Relaxed surfaces of Pd5Ag2Bi (I4/mmm)

Miller indices refer to the conventional cell with roughly a = 4.2 Å, c = 15.7 Å. A slab's termination, or an adsorbate's site, needn't be the most stable one. Unless it was free, the lattice is the bulk crystal's, which may come from another functional.

A (114) slab with Bi3Pd5 beyond the crystal's formula (8 Ag, 7 Bi and 25 Pd atoms), relaxed in r2SCAN:
40
Lattice="5.8483 0 0 2.9242 9.7098 0 0 0 23.8203" pbc="T T F"
Bi 2.922 3.114 7.05
Ag 5.848 3.064 7.153
Bi 2.925 7.979 7.153
Pd 5.848 7.978 7.245
Pd 1.49 0.676 7.347
Pd 4.36 0.676 7.346
Pd 4.399 5.517 7.268
Pd 7.298 5.519 7.266
Pd 1.477 3.672 9.505
Pd 4.372 3.671 9.506
Ag 5.849 1.312 9.617
Pd 2.925 6.133 9.582
Bi 5.849 6.178 9.566
Pd 4.36 8.566 9.561
Pd 7.338 8.566 9.561
Ag 2.925 1.237 9.662
Pd 1.46 1.995 11.915
Pd 4.388 1.996 11.915
Bi 2.924 4.426 11.91
Pd 5.848 4.426 11.91
Pd 4.388 6.857 11.905
Pd 7.308 6.856 11.905
Ag 2.924 9.284 11.89
Ag 5.848 9.278 11.93
Pd 2.924 2.719 14.239
Ag 5.848 7.54 14.203
Ag 2.924 7.615 14.158
Pd 1.489 0.286 14.259
Pd 4.359 0.286 14.259
Bi 5.848 2.674 14.254
Pd 4.372 5.18 14.315
Pd 7.324 5.181 14.314
Pd 4.359 8.176 16.474
Pd 7.337 8.176 16.474
Pd 5.849 0.874 16.575
Pd 1.45 3.335 16.552
Pd 4.398 3.333 16.554
Bi 2.924 0.873 16.667
Ag 5.849 5.788 16.667
Bi 2.926 5.738 16.77

A (114) slab with Bi9Pd15 beyond the crystal's formula (14 Ag, 16 Bi and 50 Pd atoms), relaxed in r2SCAN:
80
Lattice="10.1405 0 0 -3.3729 11.1998 0 0 0 23.8203" pbc="T T F"
Bi 1.406 6.534 6.641
Bi 2.373 3.59 6.98
Bi 0.598 9.522 6.965
Bi 6.984 5.167 7.129
Bi 5.272 10.738 7.107
Ag 3.086 0.927 7.248
Pd 7.844 2.386 7.215
Pd 4.166 5.846 7.216
Pd 6.131 7.931 7.235
Pd 3.343 8.628 7.205
Pd 5.921 0.291 7.314
Pd 0.362 1.641 7.348
Pd 5.086 3.036 7.326
Pd -0.399 4.466 7.337
Pd -1.249 7.264 7.34
Pd -2.162 10.011 7.353
Pd 1.359 8.011 9.236
Pd 2.177 5.265 9.25
Pd 8.624 1.034 9.522
Pd 7.753 3.892 9.536
Pd 6.093 9.491 9.54
Ag 1.281 0.384 9.64
Bi 5.915 1.779 9.63
Pd 3.105 2.511 9.561
Pd 4.994 4.621 9.611
Pd 6.937 6.653 9.555
Bi 4.207 7.377 9.573
Pd 3.353 10.11 9.603
Pd 0.613 10.821 9.556
Ag 0.331 3.149 9.651
Ag -0.473 5.965 9.663
Ag -1.338 8.76 9.653
Pd 7.002 0.567 11.9
Pd 4.238 1.276 11.91
Pd 1.474 1.986 11.92
Ag 8.884 2.678 11.932
Pd 6.144 3.39 11.903
Bi 3.381 4.12 11.911
Pd 0.655 4.784 11.887
Ag 8.035 5.475 11.902
Pd 5.282 6.181 11.935
Pd 2.552 6.876 11.91
Pd -0.179 7.571 11.885
Ag 7.209 8.277 11.918
Pd 4.448 8.968 11.933
Bi 1.722 9.633 11.909
Pd -1.041 10.362 11.917
Ag 6.36 11.074 11.889
Bi 2.561 0.774 14.19
Ag 7.195 2.168 14.18
Pd 1.75 3.643 14.218
Ag 6.441 4.992 14.167
Bi 0.896 6.375 14.247
Ag 5.576 7.787 14.157
Pd 0.109 9.131 14.21
Ag 4.772 10.604 14.169
Pd 5.37 0.041 14.259
Pd -0.148 1.519 14.298
Pd 4.49 2.931 14.264
Pd -0.99 4.261 14.28
Pd -1.834 7.099 14.266
Pd -2.65 9.86 14.284
Pd 3.744 5.741 14.585
Pd 2.926 8.488 14.57
Pd 8.114 0.911 16.473
Pd 2.555 2.262 16.506
Pd 7.265 3.742 16.467
Pd 6.352 6.488 16.48
Pd 5.502 9.286 16.483
Pd 0.017 10.716 16.495
Pd 0.632 0.167 16.605
Ag 5.39 1.625 16.572
Pd 1.76 5.125 16.616
Pd -1.028 5.822 16.586
Pd 0.937 7.907 16.604
Bi -0.169 3.015 16.713
Bi -1.881 8.585 16.691
Bi 2.73 10.162 16.841
Bi 4.505 4.231 16.855
Bi 3.697 7.219 17.18

A (114) slab with Bi9Pd15 beyond the crystal's formula (14 Ag, 16 Bi and 50 Pd atoms), relaxed in r2SCAN:
80
Lattice="10.1405 0 0 -3.3729 11.1998 0 0 0 23.8203" pbc="T T F"
Bi 2.878 0.561 6.239
Bi 1.171 6.668 6.92
Bi 2.287 3.602 7.038
Pd 4.972 3.002 7.235
Bi 6.839 5.104 7.16
Pd 4.028 5.836 7.212
Pd 3.142 8.633 7.239
Bi 5.084 10.727 7.177
Pd 5.523 0.273 7.254
Pd 0.405 1.585 7.325
Pd 7.762 2.275 7.255
Pd -0.506 4.419 7.329
Pd -1.508 7.232 7.32
Pd 5.934 7.923 7.255
Pd -2.335 9.986 7.324
Ag 0.371 9.349 7.357
Pd 3.106 2.436 9.446
Pd 2.201 5.256 9.355
Pd 7.773 3.893 9.534
Pd 1.466 8.022 9.542
Pd 3.367 10.196 9.507
Ag 1.287 0.354 9.643
Pd 8.67 1.053 9.574
Bi 5.928 1.774 9.568
Ag 0.351 3.149 9.64
Pd 5.002 4.592 9.557
Pd 6.949 6.653 9.559
Bi 4.242 7.398 9.556
Ag -1.302 8.768 9.638
Pd 6.11 9.494 9.58
Pd 0.616 10.877 9.635
Ag -0.468 5.984 9.659
Pd 6.989 0.566 11.898
Pd 4.238 1.276 11.91
Pd 1.486 1.987 11.922
Ag 8.883 2.681 11.913
Pd 6.146 3.386 11.871
Bi 3.379 4.067 11.853
Pd 0.664 4.764 11.917
Ag 8.035 5.475 11.901
Pd 5.294 6.173 11.893
Pd 2.552 6.876 11.91
Pd -0.191 7.58 11.927
Ag 7.209 8.277 11.919
Pd 4.439 8.988 11.903
Pd -1.043 10.366 11.95
Ag 6.361 11.072 11.907
Bi 1.724 9.686 11.967
Pd -0.194 1.499 14.246
Ag 7.189 2.199 14.177
Pd 4.487 2.876 14.185
Pd -1.007 4.259 14.241
Ag 6.405 4.984 14.183
Ag 5.571 7.768 14.161
Ag 4.752 10.604 14.181
Bi 2.548 0.778 14.252
Pd 1.736 3.557 14.313
Pd 3.637 5.731 14.278
Bi 0.861 6.355 14.265
Pd -1.846 7.099 14.261
Pd 0.101 9.161 14.264
Pd -2.67 9.859 14.286
Pd 5.369 0.117 14.374
Pd 2.902 8.497 14.466
Pd 8.07 0.967 16.495
Pd 7.438 3.767 16.496
Ag 4.732 4.403 16.463
Pd 6.611 6.521 16.5
Pd 5.609 9.333 16.492
Pd 0.714 0.277 16.565
Pd 2.953 2.28 16.566
Bi 0.019 3.025 16.643
Pd 1.961 5.119 16.581
Pd -0.831 5.83 16.565
Pd 1.075 7.917 16.608
Pd 0.131 10.751 16.585
Bi -1.736 8.649 16.66
Bi 2.816 10.151 16.783
Bi 3.932 7.084 16.9
Bi 5.598 1.992 17.581

A (114) slab with Bi3Pd5 beyond the crystal's formula (18 Ag, 12 Bi and 50 Pd atoms), relaxed in r2SCAN:
80
Lattice="10.1405 0 0 -3.3729 11.1998 0 0 0 23.8203" pbc="T T F"
Bi 2.131 3.697 7.039
Ag 2.972 0.768 7.192
Bi 6.786 5.094 7.171
Pd 3.991 5.803 7.249
Ag 1.208 6.602 7.193
Pd 5.921 7.89 7.244
Bi 5.104 10.705 7.178
Pd 5.708 0.188 7.311
Pd 7.655 2.308 7.252
Pd 4.858 2.958 7.252
Pd -1.521 7.216 7.334
Pd 3.164 8.602 7.308
Ag 0.411 9.288 7.262
Pd -2.342 9.951 7.341
Pd 0.248 1.614 7.354
Pd -0.593 4.39 7.35
Pd 3.09 2.485 9.479
Pd 2.255 5.243 9.482
Ag 1.286 0.365 9.611
Pd 8.659 1.054 9.571
Bi 5.935 1.789 9.558
Pd 7.789 3.906 9.564
Pd 5.038 4.576 9.558
Ag -0.425 6.006 9.61
Pd 6.958 6.664 9.565
Bi 4.242 7.385 9.557
Pd 1.471 8.065 9.583
Ag -1.278 8.775 9.612
Pd 6.12 9.488 9.574
Pd 3.392 10.179 9.595
Pd 0.626 10.888 9.584
Ag 0.35 3.163 9.659
Pd 6.989 0.59 11.914
Pd 4.238 1.276 11.91
Pd 1.487 1.962 11.906
Ag 8.882 2.679 11.928
Pd 6.14 3.381 11.896
Bi 3.382 4.074 11.899
Pd 0.636 4.789 11.904
Ag 8.034 5.478 11.899
Pd 5.299 6.174 11.896
Pd 2.552 6.876 11.91
Pd -0.196 7.578 11.924
Ag 7.209 8.275 11.922
Pd 4.467 8.964 11.916
Bi 1.721 9.678 11.921
Pd -1.037 10.371 11.924
Ag 6.362 11.074 11.892
Pd -0.183 1.498 14.25
Ag 7.19 2.188 14.209
Pd 4.477 2.865 14.236
Pd 1.711 3.573 14.225
Pd -1.017 4.264 14.246
Ag 6.381 4.977 14.208
Pd 3.632 5.687 14.237
Ag 5.528 7.747 14.21
Ag 4.753 10.589 14.161
Pd 5.386 0.068 14.341
Bi 2.541 0.764 14.262
Bi 0.861 6.368 14.263
Pd -1.855 7.089 14.255
Pd 2.848 8.509 14.339
Pd 0.065 9.176 14.262
Pd -2.686 9.847 14.256
Pd 8.228 0.939 16.466
Pd 2.768 2.364 16.51
Pd 7.445 3.802 16.48
Pd 1.939 5.15 16.513
Pd 6.624 6.537 16.486
Pd 5.696 9.363 16.47
Pd 0.821 0.244 16.569
Ag 5.504 1.785 16.628
Bi -0.001 3.048 16.643
Ag 4.692 4.464 16.558
Pd -0.818 5.862 16.577
Ag 3.895 7.151 16.628
Pd 1.112 7.95 16.571
Bi -1.683 8.658 16.649
Pd 0.245 10.794 16.568
Bi 2.972 10.056 16.782

A (114) slab with Bi6Pd10 beyond the crystal's formula (6 Ag, 9 Bi and 25 Pd atoms), relaxed in r2SCAN:
40
Lattice="5.8483 0 0 2.9242 9.7098 0 0 0 23.8203" pbc="T T F"
Bi 5.848 3.015 6.088
Pd 4.458 5.418 7.153
Pd 7.239 5.418 7.153
Bi 2.924 7.991 7.159
Pd 1.416 0.799 7.32
Pd 4.432 0.799 7.32
Bi 2.924 3.147 7.296
Pd 5.848 8.047 7.261
Pd 2.924 6.182 9.437
Bi 5.848 6.2 9.495
Pd 1.448 3.717 9.583
Pd 4.401 3.717 9.583
Pd 4.366 8.618 9.551
Pd 7.331 8.618 9.551
Ag 2.924 1.264 9.689
Ag 5.848 1.353 9.669
Pd 4.382 6.851 11.833
Pd 7.314 6.851 11.833
Bi 2.924 4.426 11.91
Pd 5.848 4.426 11.91
Ag 2.924 9.282 11.888
Ag 5.848 9.28 11.932
Pd 1.466 2.001 11.987
Pd 4.382 2.001 11.987
Ag 2.924 7.588 14.131
Pd 4.401 5.135 14.237
Pd 7.296 5.135 14.237
Ag 5.848 7.499 14.151
Pd 1.482 0.234 14.27
Pd 4.366 0.234 14.27
Bi 5.848 2.652 14.325
Pd 2.924 2.67 14.383
Bi 2.924 5.705 16.524
Pd 4.432 8.053 16.5
Pd 7.264 8.053 16.5
Pd 5.848 0.805 16.559
Bi 2.924 0.861 16.661
Pd 1.391 3.434 16.667
Pd 4.458 3.434 16.667
Bi 5.848 5.836 17.732

A (114) slab with Bi2 beyond the crystal's formula (20 Ag, 12 Bi and 50 Pd atoms), relaxed in r2SCAN:
82
Lattice="10.1405 0 0 -3.3729 11.1998 0 0 0 28.4654" pbc="T T F"
Bi 6.291 1.886 7.611
Pd 4.315 1.301 9.41
Ag 8.848 2.66 9.502
Bi 3.353 4.123 9.489
Ag 8.011 5.5 9.525
Bi 1.717 9.62 9.505
Ag 6.371 11.048 9.538
Pd 1.492 1.954 9.601
Pd 0.589 4.784 9.597
Pd 2.57 6.881 9.571
Pd -0.222 7.55 9.611
Ag 7.199 8.282 9.586
Pd -1.024 10.393 9.618
Pd 7.044 0.483 9.675
Pd 6.129 3.48 9.668
Pd 5.283 6.208 9.683
Pd 4.467 8.95 9.685
Pd 1.712 3.575 11.85
Pd 5.301 0.063 11.861
Bi 2.559 0.774 11.879
Pd -0.216 1.474 11.867
Ag 7.18 2.163 11.922
Pd 4.451 2.873 11.854
Pd -1.061 4.258 11.862
Pd 3.622 5.662 11.904
Bi 0.893 6.374 11.875
Pd -1.886 7.059 11.898
Pd 2.778 8.488 11.911
Pd 0.042 9.166 11.885
Pd -2.723 9.87 11.904
Ag 6.375 5.001 11.963
Ag 5.512 7.77 11.955
Ag 4.712 10.555 11.976
Pd 0.865 0.261 14.233
Ag 5.52 1.655 14.228
Pd 2.768 2.369 14.186
Bi 0.012 3.063 14.213
Pd 7.405 3.753 14.234
Ag 4.667 4.452 14.211
Pd 1.929 5.149 14.202
Pd -0.821 5.86 14.233
Pd 1.092 7.968 14.231
Ag 2.978 10.066 14.237
Pd 0.252 10.762 14.215
Pd 8.245 0.959 14.25
Pd 6.569 6.571 14.264
Ag 3.831 7.269 14.255
Bi -1.655 8.658 14.252
Pd 5.729 9.352 14.28
Ag 3.786 1.165 16.489
Ag 2.986 3.951 16.51
Ag 2.122 6.72 16.503
Ag 1.317 9.558 16.543
Pd 6.569 0.458 16.605
Pd 1.08 1.851 16.562
Pd 8.456 2.555 16.58
Pd 5.72 3.233 16.555
Pd 0.243 4.661 16.567
Bi 7.605 5.347 16.59
Pd 4.876 6.059 16.561
Pd -0.582 7.462 16.603
Pd 6.786 8.146 16.616
Pd 4.047 8.848 16.612
Pd -1.427 10.247 16.598
Bi 5.939 10.947 16.586
Pd 4.827 0.038 18.791
Pd 9.522 1.328 18.848
Pd 4.031 2.771 18.78
Pd 3.215 5.513 18.783
Pd 2.368 8.241 18.798
Ag 2.127 0.673 18.927
Ag 1.299 3.439 18.88
Pd 8.719 4.17 18.854
Pd 5.928 4.84 18.895
Ag 0.486 6.221 18.941
Pd 7.909 6.937 18.869
Pd 7.006 9.767 18.864
Bi 6.78 2.101 18.961
Bi 5.145 7.598 18.977
Ag -0.35 9.061 18.964
Pd 4.182 10.419 19.055
Bi 2.207 9.835 20.854

A (114) slab with Ag14Bi2 beyond the crystal's formula (20 Ag, 5 Bi and 15 Pd atoms), relaxed in r2SCAN:
40
Lattice="5.8483 0 0 2.9242 9.7098 0 0 0 23.8203" pbc="T T F"
Ag 5.849 7.901 7.021
Ag 7.28 5.349 7.105
Ag 4.417 5.35 7.102
Bi 2.925 7.866 7.073
Ag 1.496 0.65 7.198
Ag 4.353 0.648 7.199
Ag 2.925 3.012 7.236
Ag 5.848 2.987 7.185
Pd 1.447 3.732 9.529
Pd 4.4 3.732 9.531
Pd 2.923 6.181 9.471
Pd 4.367 8.599 9.52
Pd 7.327 8.6 9.52
Ag 2.924 1.289 9.559
Ag 5.848 1.322 9.57
Bi 5.847 6.226 9.741
Pd 1.491 1.973 11.853
Pd 4.357 1.975 11.855
Bi 2.924 4.426 11.91
Pd 5.848 4.426 11.91
Ag 2.923 9.288 11.91
Ag 5.849 9.273 11.91
Pd 4.358 6.879 11.968
Pd 7.34 6.877 11.965
Bi 5.85 2.626 14.08
Pd 1.481 0.253 14.3
Pd 4.369 0.252 14.301
Pd 2.925 2.671 14.349
Pd 4.402 5.12 14.291
Pd 7.297 5.12 14.29
Ag 5.848 7.53 14.251
Ag 2.924 7.563 14.261
Ag 2.923 5.84 16.585
Ag 5.849 5.864 16.635
Ag 4.352 8.202 16.622
Ag 7.343 8.204 16.622
Bi 2.923 0.986 16.747
Ag 1.431 3.502 16.718
Ag 4.416 3.503 16.715
Ag 5.848 0.951 16.8

A (114) slab (10 Ag, 5 Bi and 25 Pd atoms), relaxed in r2SCAN:
40
Lattice="5.8483 0 0 2.9242 9.7098 0 0 0 23.8203" pbc="T T F"
Ag 5.848 3.077 7.221
Bi 2.924 7.977 7.183
Pd 5.848 7.994 7.249
Pd 1.476 0.668 7.336
Pd 4.372 0.668 7.336
Ag 2.924 3.094 7.258
Pd 4.396 5.518 7.291
Pd 7.3 5.518 7.291
Ag 2.924 1.324 9.605
Ag 5.848 1.359 9.605
Pd 1.453 3.753 9.57
Pd 4.395 3.753 9.57
Pd 2.924 6.199 9.563
Bi 5.848 6.225 9.554
Pd 4.371 8.622 9.574
Pd 7.325 8.622 9.574
Pd 1.459 1.991 11.916
Pd 4.39 1.991 11.916
Bi 2.924 4.426 11.91
Pd 5.848 4.426 11.91
Pd 4.39 6.861 11.904
Pd 7.307 6.861 11.904
Ag 2.924 9.273 11.902
Ag 5.848 9.289 11.918
Pd 1.477 0.23 14.246
Pd 4.371 0.23 14.246
Ag 2.924 7.527 14.215
Ag 5.848 7.493 14.215
Bi 5.848 2.627 14.266
Pd 2.924 2.653 14.258
Pd 4.395 5.099 14.25
Pd 7.302 5.099 14.25
Pd 1.452 3.334 16.53
Pd 4.396 3.334 16.53
Pd 4.372 8.184 16.485
Pd 7.324 8.184 16.485
Bi 2.924 0.874 16.637
Pd 5.848 0.858 16.571
Ag 2.924 5.758 16.562
Ag 5.848 5.775 16.599
